Relaxed point defects in Ba3Lu4O9 (R3)

Each is one defect in a periodic cell, named by the atoms that it adds and removes. Nearby atoms may have rearranged, and its site needn't be the most stable one. Unless it was free, the lattice is the bulk crystal's, which may come from another functional.

Lu in place of one O atom (Ba12Lu17O35, charge +3), loosely relaxed in r2SCAN:
64
Lattice="-5.9994 -3.4638 8.2886 0 6.9275 8.2886 -5.9994 3.4638 -8.2886" pbc="T T T"
Ba -6.169 3.64 -4.31
Ba -3.447 1.713 -3.196
O -6.03 1.735 -2.3
O -4.628 4.423 -2.245
Ba -5.926 6.835 -2.123
Ba -8.908 1.697 -2.05
O -7.646 4.194 -1.95
Lu -5.928 3.39 -0.88
Lu -2.348 1.765 -0.583
Ba -3.042 5.26 0.061
Ba -8.855 5.399 0.137
O -9.141 0.013 0.475
O -4.032 2.733 0.452
O -4.309 7.636 0.472
O -7.431 8.078 0.501
O -6.162 5.061 0.568
O -3.128 0.06 0.699
O -7.054 2.279 0.716
O -10.279 3.116 0.753
Lu -5.998 6.945 1.658
Lu -8.876 1.788 1.786
Lu -3.05 1.668 2.186
Lu -5.976 3.51 2.282
O -4.924 8.316 3.077
O -7.729 7.258 3.185
O -8.574 0.084 3.292
O -5.492 5.371 3.259
O -7.645 2.868 3.435
O -10.471 2.352 3.474
O -4.534 2.461 3.497
O -1.606 2.634 3.516
O -2.955 -0.006 3.605
Ba -2.943 5.108 3.947
Ba -9.159 5.103 3.964
Ba -5.905 -0.005 4.093
Lu -6.134 6.911 4.714
Lu -8.942 1.637 4.908
Lu -3.007 1.791 5.117
O -4.569 6.027 6.014
O -7.588 6.114 6
O -10.688 5.838 6.14
O -8.723 3.332 6.185
O -2.67 3.633 6.15
Ba -5.975 3.665 6.162
O -5.55 -1.656 6.278
O -4.732 1.327 6.256
O -1.761 6.915 6.422
O -7.836 0.144 6.465
Lu -8.977 5.152 7.285
Lu -2.995 5.356 7.401
Lu -5.815 0.105 7.532
Ba -6.008 6.886 8.222
Ba -11.757 6.711 8.414
O -7.412 4.616 8.818
O -4.363 4.261 8.866
O -6.452 1.591 9.05
Lu -6.077 3.47 10.085
Lu -8.977 5.263 10.275
Lu -3.076 5.159 10.529
Lu -5.948 0.017 10.646
O -7.718 4.032 11.615
O -4.827 4.535 11.659
O -5.883 1.809 11.818
Lu -6.056 3.572 13.256

Lu in place of one O atom (Ba12Lu17O35, charge +5), loosely relaxed in r2SCAN:
64
Lattice="-5.9994 -3.4638 8.2886 0 6.9275 8.2886 -5.9994 3.4638 -8.2886" pbc="T T T"
Ba -6.026 3.518 -4.184
Ba -2.978 1.328 -3.117
Ba -8.851 1.645 -2.095
O -5.888 1.744 -2.091
O -7.628 4.146 -2.015
Ba -6.031 6.959 -2.009
O -4.315 4.139 -1.849
Lu -6.082 3.486 -0.752
Lu -2.975 2.727 -0.643
O -3.013 0.667 0.081
Ba -3.157 5.665 0.238
O -9.198 0.033 0.484
O -4.498 7.826 0.472
O -6.331 5.259 0.562
O -7.502 8.316 0.701
O -7.128 2.329 0.777
O -10.398 3.02 0.777
O -4.288 3.199 0.896
Lu -8.902 1.731 1.845
Lu -6.1 7.039 1.766
Lu -2.914 1.846 2.106
Lu -5.964 3.517 2.336
O -8.658 0.024 3.333
O -4.776 8.141 3.256
O -2.797 0.112 3.366
O -5.72 5.356 3.351
O -7.723 7.447 3.405
O -4.467 2.47 3.539
O -10.477 2.275 3.578
O -7.552 2.68 3.565
O -1.524 2.666 3.607
Ba -8.899 5.021 3.948
Ba -5.967 0.169 4.026
Ba -2.992 5.007 3.953
Lu -6.023 6.983 4.817
Lu -8.929 1.609 5.005
Lu -3.017 1.757 5.107
O -10.504 5.818 5.9
Ba -5.951 3.659 6.022
O -4.466 6.029 5.97
O -1.424 6.071 5.967
O -7.474 6.128 6.108
O -5.62 -1.824 6.177
O -8.808 3.351 6.243
O -7.619 0.325 6.274
O -2.8 3.525 6.271
O -4.696 1.245 6.366
Lu -8.981 5.247 7.277
Lu -5.824 -0.157 7.401
Lu -2.949 5.413 7.371
Ba -11.924 6.837 8.246
Ba -5.96 6.927 8.229
Ba -2.993 1.941 8.43
O -7.523 4.477 8.773
O -4.348 4.456 8.843
O -7.373 -0.406 9.065
Lu -5.982 3.749 10.063
Lu -9.054 5.288 10.301
Lu -3.021 5.206 10.597
Lu -5.853 -0.077 10.703
O -5.514 1.944 11.152
O -7.68 3.944 11.497
O -4.907 4.807 11.571
Lu -5.877 3.456 13.067

Lu in place of one O atom (Ba12Lu17O35, charge -1), loosely relaxed in r2SCAN:
64
Lattice="-5.9994 -3.4638 8.2886 0 6.9275 8.2886 -5.9994 3.4638 -8.2886" pbc="T T T"
Ba -5.956 3.628 -4.278
Ba -3.064 1.458 -2.812
Ba -8.838 1.729 -2.36
Ba -6.023 6.946 -2.257
O -5.967 1.732 -2.223
O -7.563 4.227 -2.037
O -4.313 4.359 -1.841
Lu -5.99 3.434 -0.856
Lu -2.735 3.273 -0.364
Ba -6.014 0.103 -0.021
Ba -8.841 5.287 0.061
O -9.11 0.085 0.529
O -4.501 2.502 0.53
O -4.559 8.04 0.523
O -6.092 5.173 0.592
O -7.549 7.987 0.569
O -7.294 2.51 0.701
O -3.524 -0.247 0.817
O -10.327 3.152 0.793
Lu -8.992 1.81 1.836
Lu -6.07 7.015 1.756
Lu -2.885 1.488 1.941
Lu -5.869 3.427 2.244
O -5.589 5.277 3.316
O -7.682 7.31 3.325
O -4.78 8.077 3.312
O -8.813 0.093 3.417
O -4.436 2.29 3.388
O -7.505 2.674 3.49
O -2.825 -0.111 3.613
O -10.449 2.519 3.626
O -1.45 2.604 3.71
Ba -9.018 4.999 3.933
Ba -2.941 4.999 3.913
Ba -5.907 0.042 3.987
Lu -6.016 6.882 4.795
Lu -8.886 1.702 5.014
Lu -2.974 1.729 4.964
O -10.531 5.825 5.91
O -5.501 -1.759 6.082
O -4.601 5.987 6.136
O -7.565 6.194 6.065
O -1.565 6.155 6.055
O -7.516 0.432 6.16
O -4.607 1.122 6.207
O -8.715 3.456 6.244
O -2.856 3.492 6.184
Ba -5.968 3.473 6.381
Lu -9.009 5.341 7.322
Lu -5.758 -0.076 7.423
Lu -3.034 5.26 7.404
Ba -0.024 6.841 8.181
Ba -9.195 2.439 8.722
O -6.494 1.601 8.757
O -4.387 3.979 8.779
O -7.513 4.616 8.856
Lu -6.079 3.41 9.983
Lu -9.082 5.345 10.414
Lu -6.048 -0.039 10.547
Lu -3.078 5.106 10.51
O -4.876 4.564 11.514
O -5.782 1.832 11.583
O -7.71 4.042 11.588
Lu -5.975 3.468 13.085

Lu in place of one O atom (Ba12Lu17O35, charge +2, atomic moments summing to 0.4 μB), loosely relaxed in r2SCAN:
64
Lattice="-5.9994 -3.4638 8.2886 0 6.9275 8.2886 -5.9994 3.4638 -8.2886" pbc="T T T"
Ba -6.18 3.666 -4.336
Ba -3.492 1.733 -3.135
O -6.101 1.776 -2.353
O -4.634 4.429 -2.266
Ba -5.964 6.84 -2.083
Ba -8.951 1.734 -1.985
O -7.611 4.274 -1.937
Lu -5.921 3.382 -0.903
Lu -2.147 1.712 -0.599
Ba -3.039 5.203 0.042
Ba -8.81 5.419 0.128
Ba -5.783 10.094 0.156
O -3.978 2.567 0.267
O -7.333 7.885 0.293
O -9.167 0.028 0.49
O -4.263 7.615 0.503
O -6.015 5.011 0.585
O -2.731 -0.005 0.727
O -7.152 2.367 0.656
O -10.262 3.192 0.772
Lu -5.973 6.903 1.652
Lu -8.912 1.808 1.791
Lu -3.16 1.601 2.143
Lu -6.003 3.466 2.278
O -7.716 7.287 3.103
O -4.915 8.278 3.093
O -8.644 0.101 3.317
O -5.599 5.33 3.31
O -7.65 2.855 3.449
O -10.481 2.385 3.467
O -4.493 2.611 3.544
O -1.641 2.603 3.473
O -2.953 -0.008 3.683
Ba -2.962 5.124 3.936
Ba -9.206 5.142 3.954
Ba -5.935 -0.022 4.106
Lu -6.178 6.937 4.704
Lu -8.953 1.65 4.911
Lu -3.002 1.804 5.084
O -7.674 6.158 5.949
Ba -5.961 3.678 5.964
O -4.598 6.064 6.028
O -2.721 3.661 6.104
O -4.715 1.327 6.246
O -8.694 3.333 6.197
O -10.698 5.801 6.168
O -5.661 -1.72 6.445
O -1.794 6.847 6.352
O -7.815 0.184 6.451
Lu -8.957 5.14 7.3
Lu -2.998 5.336 7.405
Lu -5.805 0.161 7.562
Ba -6.013 6.921 8.235
O -7.398 4.661 8.842
O -4.333 4.303 8.917
O -6.452 1.635 9.076
Lu -6.07 3.512 10.1
Lu -8.966 5.282 10.304
Lu -3.126 5.199 10.584
Lu -5.988 0.018 10.651
O -7.679 4.104 11.643
O -4.76 4.442 11.764
O -5.961 1.798 11.854
Lu -6.067 3.542 13.288

Lu in place of one O atom (Ba12Lu17O35, charge +4, atomic moments summing to 0.4 μB), loosely relaxed in r2SCAN:
64
Lattice="-5.9994 -3.4638 8.2886 0 6.9275 8.2886 -5.9994 3.4638 -8.2886" pbc="T T T"
Ba -5.988 3.527 -4.183
O -7.683 3.972 -2.091
Ba -9.071 1.676 -1.992
Ba -5.969 6.99 -1.997
O -5.225 1.879 -1.885
O -4.528 4.573 -1.784
Lu -3.38 2.641 -0.793
Lu -6.185 3.617 -0.693
Ba -5.879 0.007 0.029
O -3.107 0.614 0.122
O -9.312 -0.005 0.528
O -4.418 7.699 0.484
O -10.487 2.871 0.649
O -7.156 2.289 0.745
O -1.469 2.929 0.73
O -7.435 8.354 0.729
O -6.613 5.198 0.763
O -4.351 3.293 0.901
Lu -8.939 1.7 1.831
Lu -6.081 7.038 1.803
Lu -2.921 1.883 2.023
Lu -6.022 3.555 2.365
O -8.642 0.002 3.339
O -2.803 0.152 3.314
O -4.729 8.124 3.301
O -10.5 2.243 3.484
O -4.476 2.503 3.524
O -7.607 2.679 3.528
O -5.804 5.375 3.491
O -7.612 7.591 3.479
O -1.513 2.682 3.578
Ba -3.036 4.962 3.948
Ba -5.953 0.155 3.97
Ba -8.773 5.131 3.963
Lu -5.907 7.08 4.916
Lu -8.983 1.672 4.991
Lu -2.998 1.717 5.04
Ba -2.685 8.183 5.135
O -1.374 5.968 5.938
Ba -5.867 3.64 6.043
O -10.431 5.909 5.957
O -4.426 5.976 5.996
O -5.839 -1.819 6.095
O -4.724 1.084 6.186
O -8.622 3.441 6.183
O -7.453 6.414 6.231
O -7.882 0.255 6.27
O -2.806 3.446 6.298
Lu -8.905 5.278 7.301
Lu -6.03 -0.114 7.368
Lu -2.904 5.366 7.383
Ba -11.944 6.912 8.235
Ba -3.186 1.877 8.395
Ba -8.869 2.148 8.477
O -7.422 4.653 8.8
O -4.278 4.436 8.854
Lu -5.943 3.641 9.982
Lu -9.046 5.249 10.301
Lu -5.874 -0.057 10.621
Lu -2.989 5.222 10.611
O -5.365 1.896 11.282
O -7.688 3.75 11.373
O -4.883 4.754 11.556
Lu -5.824 3.357 13.004

Lu in place of one Ba atom (Ba11Lu17O36, charge +1), loosely relaxed in r2SCAN:
64
Lattice="-5.9994 -3.4638 8.2886 0 6.9275 8.2886 -5.9994 3.4638 -8.2886" pbc="T T T"
Ba -5.997 3.464 -8.154
Lu -6 3.462 -3.996
O -6.41 1.871 -2.358
O -4.418 3.895 -2.372
O -7.169 4.618 -2.355
Ba -9.077 1.645 -2.053
Ba -2.885 1.696 -2.024
Ba -6.023 7.032 -2.045
Lu -5.996 3.463 -0.892
O -9.278 -0.067 0.549
O -7.403 8.072 0.543
O -7.26 2.355 0.571
O -1.296 2.385 0.554
O -4.394 2.92 0.559
O -6.32 5.117 0.564
O -3.364 -0.106 0.685
O -10.4 2.972 0.686
O -4.211 7.524 0.696
Lu -8.983 1.722 1.726
Lu -2.992 1.744 1.73
Lu -6.006 6.922 1.729
Lu -5.995 3.463 2.225
O -2.107 0.063 3.342
O -8.455 0.151 3.265
O -10.89 1.787 3.338
O -4.637 2.103 3.302
O -7.855 2.969 3.303
O -1.896 2.994 3.266
O -5.503 5.318 3.308
O -7.634 7.253 3.264
O -4.997 8.542 3.34
Ba -5.984 -0.072 4.009
Ba -9.067 5.223 4.007
Ba -2.948 5.246 4.007
Lu -9.035 1.669 4.811
Lu -2.923 1.731 4.813
Lu -6.033 6.991 4.813
O -4.294 0.671 6.133
O -7.404 1.03 6.106
O -9.27 3.383 6.136
Ba -5.992 3.458 6.149
O -3.196 3.464 6.103
O -7.401 5.891 6.099
O -4.439 6.327 6.142
O -6.099 -1.734 6.193
O -1.448 5.974 6.183
O -10.45 6.151 6.194
Lu -5.954 0.041 7.424
Lu -8.983 5.139 7.422
Lu -3.05 5.211 7.423
Ba -8.964 1.711 8.287
Ba -2.99 1.77 8.287
Ba -6.034 6.914 8.29
O -6.345 1.671 8.93
O -4.259 4.056 8.939
O -7.367 4.661 8.922
Lu -5.991 3.463 10.086
Lu -6.039 -0.072 10.547
Lu -2.912 5.19 10.544
Lu -9.032 5.268 10.548
O -5.701 1.745 11.717
O -7.628 4.064 11.71
O -4.653 4.585 11.719
Lu -5.997 3.464 13.19
